Relaxed structures from a DFT study of the aqueous equilibrium [Cu(C2H7NO)(H2O)4]²⁺ + C2H7NO ⇌ [Cu(C2H7NO)2(H2O)2]²⁺ + 2 H2O; ligand, in any protonation state: ethanolamine

They can include metastable forms and fragments. Learned potentials proposed many of the starting structures.

A dissolved species (4 C, 1 Cu, 20 H, 2 N and 5 O atoms, charge +2, doublet), relaxed in B3LYP-D4 in a continuum of water:
32
pbc="F F F"
Cu -0.237 -0.788 -0.125
N 0.776 -0.119 -1.736
C 0.508 1.188 -2.387
C 1.025 2.382 -1.61
O 0.303 2.557 -0.377
H 1.772 -0.18 -1.5
H 0.617 -0.858 -2.426
H 1.007 1.209 -3.369
H -0.573 1.277 -2.561
H 0.9 3.279 -2.235
H 2.1 2.259 -1.389
N -1.063 -1.458 1.579
C -0.22 -1.029 2.718
C 0.208 0.407 2.493
O 0.826 0.463 1.193
H -1.16 -2.476 1.564
H -2.009 -1.076 1.667
H 0.663 -1.683 2.75
H -0.755 -1.124 3.675
H 0.927 0.727 3.263
H -0.662 1.083 2.513
O -1.409 -2.035 -1.379
O -1.944 0.885 -0.323
O 1.304 -2.566 0.027
H 0.465 3.449 -0.033
H 0.725 1.365 0.793
H -2.271 -1.63 -1.57
H -1.616 -2.899 -0.985
H -2.511 0.919 0.463
H -1.386 1.688 -0.269
H 1.547 -2.947 -0.832
H 2.145 -2.271 0.41

A dissolved species (4 C, 1 Cu, 18 H, 2 N and 4 O atoms, charge +2, doublet), relaxed in B3LYP-D4 in a continuum of water:
29
pbc="F F F"
Cu -0.117 -0.452 -0.015
N 1.495 -0.815 1.102
C 1.794 0.349 1.968
C 0.509 0.861 2.586
O -0.389 1.145 1.496
H 1.309 -1.646 1.671
H 2.302 -1.041 0.514
H 2.511 0.083 2.76
H 2.246 1.13 1.34
H 0.061 0.1 3.246
H 0.699 1.774 3.169
N -1.673 0.128 -1.12
C -1.333 1.347 -1.891
C 0.041 1.187 -2.511
O 0.951 0.898 -1.434
H -2.492 0.295 -0.53
H -1.921 -0.639 -1.752
H -2.078 1.54 -2.678
H -1.335 2.198 -1.196
H 0.049 0.357 -3.236
H 0.34 2.113 -3.024
O 0.241 -2.192 -1.353
O -1.345 -1.862 1.22
H -1.291 1.271 1.829
H 1.792 0.567 -1.787
H 0.878 -1.985 -2.055
H 0.625 -2.953 -0.888
H -1.883 -1.394 1.88
H -1.985 -2.361 0.689

A dissolved species (4 C, 1 Cu, 22 H, 2 N and 6 O atoms, charge +2, doublet), relaxed in B3LYP-D4 in a continuum of water:
35
pbc="F F F"
Cu -0.623 -0.216 0.644
N 0.387 -1.835 -0.067
C -0.201 -2.673 -1.139
C 0.032 -2.121 -2.53
O -0.628 -0.86 -2.691
H 0.479 -2.404 0.779
H 1.343 -1.566 -0.321
H -1.277 -2.787 -0.942
H 0.251 -3.678 -1.11
H 1.115 -1.997 -2.711
H -0.358 -2.849 -3.26
N 0.32 1.074 -0.613
C 1.66 1.599 -0.267
C 1.612 2.799 0.658
O 1.028 2.452 1.926
H -0.321 1.852 -0.8
H 0.356 0.541 -1.489
H 2.177 1.925 -1.184
H 2.253 0.787 0.178
H 1.021 3.61 0.196
H 2.639 3.162 0.813
O -1.748 -1.537 1.806
O 0.937 -0.24 2.551
O -1.446 1.369 1.691
O -2.534 -0.253 -0.807
H 1.758 -0.722 2.373
H -2.699 -1.403 1.661
H -2.039 -0.431 -1.638
H -2.076 1.884 1.162
H 1.165 3.177 2.555
H 1.183 0.707 2.496
H -2.894 0.641 -0.912
H -0.586 -0.591 -3.621
H -1.61 -1.383 2.755
H -0.676 1.968 1.858

A dissolved species (4 C, 1 Cu, 16 H, 2 N and 3 O atoms, charge +2, doublet), relaxed in B3LYP-D4 in a continuum of water:
26
pbc="F F F"
Cu -0.018 -0.036 -0.029
N -1.059 -1.668 0.466
C -0.124 -2.668 1.032
C 1.122 -2.709 0.172
O 1.582 -1.339 0.069
H -1.522 -2.04 -0.37
H -1.8 -1.443 1.135
H -0.583 -3.667 1.079
H 0.13 -2.353 2.053
H 1.905 -3.325 0.636
H 0.899 -3.091 -0.836
N 0.994 1.495 -0.817
C 0.099 2.676 -0.866
C -1.26 2.234 -1.364
O -1.654 1.124 -0.52
H 1.307 1.241 -1.76
H 1.837 1.7 -0.275
H 0.505 3.462 -1.52
H 0.017 3.079 0.154
H -1.211 1.893 -2.41
H -1.999 3.043 -1.275
O 0.158 0.667 2.114
H 1.082 0.775 2.388
H -2.427 0.666 -0.889
H 2.264 -1.255 -0.618
H -0.243 1.54 2.253

A dissolved species (4 C, 1 Cu, 18 H, 2 N and 4 O atoms, charge +2, doublet), relaxed in B3LYP-D4 in a continuum of water:
29
pbc="F F F"
Cu -0.893 -0.575 -0.123
N 2.463 -1.337 -1.126
C 2.98 -0.081 -0.515
C 2.267 0.28 0.777
O 0.914 0.7 0.586
H 1.412 -1.289 -1.396
H 2.58 -2.133 -0.486
H 2.869 0.72 -1.259
H 4.051 -0.219 -0.309
H 2.84 1.08 1.272
H 2.233 -0.585 1.455
N -1.9 0.955 -0.972
C -2.39 1.853 0.099
C -2.919 0.994 1.232
O -1.921 0 1.577
H -1.306 1.461 -1.634
H -2.683 0.575 -1.514
H -3.177 2.53 -0.269
H -1.542 2.46 0.447
H -3.165 1.593 2.118
H -3.808 0.429 0.917
O -0.203 -2.201 0.926
O -0.128 -1.323 -1.704
H -0.081 -2.983 0.363
H -0.321 -0.785 -2.485
H -1.288 0.376 2.212
H -0.777 -2.488 1.656
H 2.988 -1.565 -1.978
H 0.906 1.558 0.132

A dissolved species with 12 outer waters (4 C, 1 Cu, 42 H, 2 N and 16 O atoms, charge +2, doublet), relaxed in B3LYP-D4 in a continuum of water:
65
pbc="F F F"
Cu -0.101 0.612 0.309
N 1.421 -0.141 1.374
C 1.987 0.869 2.295
C 0.884 1.572 3.065
O 0.016 2.226 2.135
H 1.087 -0.948 1.907
H 2.162 -0.492 0.763
H 2.689 0.401 3.003
H 2.548 1.599 1.695
H 0.312 0.841 3.661
H 1.331 2.304 3.758
N -1.514 1.637 -0.698
C -0.894 2.793 -1.384
C 0.456 2.37 -1.927
O 1.18 1.814 -0.822
H -2.258 1.944 -0.067
H -1.954 1.012 -1.378
H -1.535 3.169 -2.196
H -0.762 3.596 -0.645
H 0.34 1.611 -2.719
H 0.999 3.234 -2.341
O -0.13 -1.153 -1.228
O -1.546 -0.407 1.484
H -0.901 2.21 2.486
H 2.051 1.417 -1.119
H 0.611 -1.1 -1.878
H 0.002 -2.013 -0.76
H -1.882 0.248 2.144
H -2.352 -0.633 0.937
O 2.843 -3.112 -1.111
H 2.013 -3.296 -0.617
H 2.561 -2.531 -1.85
O -2.557 1.705 2.904
H -2.929 1.688 3.798
H -3.326 1.776 2.278
O -2.524 -0.855 -2.42
H -1.621 -1.078 -2.073
H -2.736 -1.535 -3.076
O -4.543 1.603 1.069
H -4.304 0.766 0.597
H -4.594 2.284 0.381
O 4.166 -1.152 0.228
H 3.763 -1.945 -0.214
H 5.1 -1.37 0.365
O 2.02 -1.124 -2.92
H 2.6 -0.383 -2.611
H 1.972 -1.06 -3.885
O -0.339 -2.584 2.584
H -0.898 -3.127 3.159
H -0.905 -1.833 2.281
O 5.461 2.395 -2.456
H 5.532 2.439 -3.423
H 5.335 3.317 -2.18
O -5.311 -2.955 0.666
H -5.136 -3.751 0.138
H -6.256 -2.781 0.535
O 3.45 0.736 -1.59
H 3.83 0.123 -0.911
H 4.176 1.329 -1.898
O -3.731 -0.795 0.016
H -3.413 -0.876 -0.918
H -4.298 -1.58 0.201
O 0.371 -3.485 0.136
H -0.132 -4.278 -0.103
H 0.113 -3.266 1.069

A dissolved species with 12 outer waters (4 C, 1 Cu, 44 H, 2 N and 17 O atoms, charge +2, doublet), relaxed in B3LYP-D4 in a continuum of water:
68
pbc="F F F"
Cu 0.309 0.25 0.329
N 0.526 0.858 -1.589
C 0.102 2.185 -2.093
C 0.935 3.347 -1.583
O 0.743 3.57 -0.18
H 1.509 0.702 -1.834
H 0.009 0.151 -2.119
H 0.185 2.191 -3.192
H -0.957 2.333 -1.843
H 0.639 4.249 -2.14
H 2.006 3.159 -1.782
N 0.403 -0.205 2.29
C 1.705 0.187 2.87
C 2.074 1.599 2.451
O 2.148 1.65 1.022
H 0.261 -1.211 2.408
H -0.366 0.259 2.785
H 2.468 -0.518 2.508
H 1.681 0.123 3.97
H 3.045 1.874 2.893
H 1.316 2.316 2.805
O -1.482 -1.106 -0.081
O -1.108 1.797 0.673
O 1.56 -1.434 -0.054
H 0.96 4.512 0.044
H 1.751 2.49 0.679
H -2.229 -0.827 0.488
H -1.37 -2.073 0.1
H -1.487 1.76 1.587
H -0.616 2.641 0.559
H 1.353 -1.812 -0.952
H 2.484 -1.078 -0.118
O -0.112 -4.89 -1.9
H 0.44 -5.665 -1.706
H -0.72 -5.188 -2.596
O -3.806 -0.448 1.413
H -4.023 -1.392 1.226
H -4.01 0.084 0.614
O -1.288 -3.78 0.411
H -0.955 -4.209 -0.407
H -0.505 -3.741 1.012
O -1.563 -1.281 -2.785
H -1.93 -0.502 -3.228
H -1.71 -1.141 -1.817
O -3.523 1.341 -0.73
H -4.028 2.167 -0.747
H -2.66 1.58 -0.325
O 3.871 -0.048 -0.353
H 3.679 -0.016 -1.314
H 3.369 0.692 0.055
O 0.982 -3.306 1.861
H 1.652 -3.994 1.986
H 1.34 -2.703 1.167
O 1.339 6.139 0.382
H 0.605 6.616 0.8
H 2.074 6.224 1.011
O -3.99 -3.158 0.888
H -4.354 -3.726 1.584
H -3.058 -3.451 0.775
O 0.966 -2.385 -2.514
H 0.106 -1.963 -2.744
H 0.735 -3.329 -2.37
O -2.244 1.126 3.02
H -2.877 0.519 2.567
H -2.785 1.723 3.557
O 3.129 -0.581 -3.004
H 2.892 -0.016 -3.755
H 2.402 -1.237 -2.936
